Relaxed surfaces of Rb2Te3 (Cmc21)

Miller indices refer to the conventional cell with roughly a = 8.4 Å, b = 11.6 Å, c = 8.3 Å. A slab's termination, or an adsorbate's site, needn't be the most stable one. Unless it was free, the lattice is the bulk crystal's, which may come from another functional.

A (110) slab (8 Rb and 12 Te atoms), relaxed in r2SCAN+rVV10:
20
Lattice="7.1287 0 0 0 8.2909 0 0 0 28.3901" pbc="T T F"
Te 0.553 8.053 7.828
Rb 4.152 7.171 8.025
Te 2.084 1.541 9.292
Te 4.467 4.117 10.1
Rb 0.952 5.174 10.155
Rb 6.294 1.098 11.37
Te 2.775 8.251 11.466
Te 5.146 5.843 12.213
Rb 3.354 2.922 13.582
Te 6.92 4.131 13.577
Rb 1.708 7.067 14.808
Te 5.271 8.276 14.813
Te 7.044 1.697 16.177
Te 2.286 4.105 16.924
Rb 5.896 5.244 17.02
Rb 4.11 1.029 18.235
Te 0.595 8.262 18.29
Te 2.977 5.686 19.099
Rb 0.909 3.026 20.365
Te 4.509 3.908 20.562

A (332) slab (24 Rb and 36 Te atoms), relaxed in r2SCAN+rVV10 with the first 28 atoms held:
60
Lattice="7.1287 0 0 -2.9947 28.3696 0 0 0 30.0566" pbc="T T F"
Te 4.379 3.884 12.484
Te 4.083 19.998 12.536
Te 0.21 8.575 12.552
Rb 5.376 11.695 12.919
Rb 0.867 4.893 13.003
Te 0.051 14.925 13.165
Te 1.857 12.788 13.491
Te 4.817 17.479 13.559
Rb -1.242 25.324 13.932
Rb 1.2 18.46 14.131
Te 2.016 9.448 14.53
Te -0.683 21.704 14.478
Te 2.277 26.394 14.546
Rb 3.309 1.145 14.913
Rb 2.934 22.713 14.997
Te 5.113 4.375 15.158
Te -0.21 2.238 15.485
Te 2.75 6.929 15.553
Rb 3.82 14.774 15.925
Rb 6.262 7.909 16.125
Te 4.379 11.153 16.472
Te 0.21 15.844 16.54
Te 4.083 27.267 16.524
Rb -1.753 18.964 16.907
Rb 0.867 12.162 16.991
Te 0.051 22.194 17.152
Te 1.857 20.057 17.479
Te -2.312 24.748 17.547
Rb 4.156 0.295 8.167
Te 0.553 1.185 8.326
Te 1.495 25.004 8.468
Rb -2.03 25.873 8.983
Rb -1.068 17.982 10.169
Te 2.464 19.051 10.439
Te 2.032 2.058 10.493
Te -0.716 14.389 10.53
Rb 0.579 22.229 10.8
Rb 2.9 15.324 11.015
Te 2.209 25.466 11.124
Te 4.024 23.343 11.501
Te -0.236 28.002 11.624
Rb 6.274 0.643 12.094
Rb 3.886 7.473 12.098
Rb 1.708 4.252 17.924
Rb 1.197 25.689 18.047
Te 2.362 0.635 18.387
Te 1.961 16.789 18.483
Te 5.242 5.262 18.582
Rb 3.237 8.427 18.955
Rb 5.989 1.54 19.052
Te 5.095 11.538 19.114
Te -0.257 9.433 19.514
Te 2.85 14.326 19.538
Rb -0.716 14.909 20.078
Te -0.131 6.178 20.53
Rb -2.013 26.352 20.851
Te 3.035 0.925 21.057
Te 0.781 3.71 21.545
Te 1.587 27.041 21.486
Rb 4.337 4.278 22.11

A (223) slab (20 Rb and 30 Te atoms), relaxed in r2SCAN+rVV10 with the first 23 atoms held:
50
Lattice="7.1287 0 0 -0.9276 26.3414 0 0 0 28.5183" pbc="T T F"
Rb 6.262 0.182 11.979
Rb 5.001 19.612 12.243
Rb 0.825 22.433 12.245
Rb 0.314 15.42 12.591
Te 4.817 10.011 13.226
Te 4.083 12.73 13.232
Te 4.345 23.191 13.219
Te 4.379 3.054 13.527
Te 3.924 16.215 13.535
Te 2.118 18.317 14.041
Rb 1.2 10.702 14.126
Rb 0.867 3.791 14.39
Rb 3.82 6.612 14.392
Rb 2.381 25.94 14.739
Te 0.21 7.37 15.366
Te -0.245 20.531 15.373
Te 6.15 23.25 15.379
Te 6.918 0.394 15.682
Te 6.446 13.574 15.675
Te 5.113 2.495 16.189
Rb 3.267 21.222 16.274
Rb 2.934 14.311 16.538
Rb 5.887 17.132 16.539
Rb 3.762 1.123 8.148
Te 0.252 2.1 8.787
Te 6.473 8.34 9.204
Rb 2.947 8.988 10.053
Rb 5.581 4.912 10.347
Rb 6.048 11.775 10.278
Te 1.916 2.197 11.04
Te 2.424 12.66 10.967
Te 1.806 25.844 11.122
Te 1.901 5.714 11.402
Te 1.373 18.87 11.41
Te 0.075 7.815 11.85
Rb 5.317 10.131 16.921
Te 1.969 7.47 17.517
Te 2.837 4.782 17.578
Te 2.266 17.874 17.58
Te 1.841 10.849 17.839
Te 1.423 24.169 17.833
Rb 6.394 5.227 18.312
Te 0.048 12.936 18.265
Rb 5.065 24.823 18.638
Rb 0.31 20.675 19.059
Te 4.926 15.286 19.713
Te 4.039 17.955 19.713
Te 3.957 21.362 19.95
Te 2.226 23.461 20.377
Rb 1.354 15.637 20.466
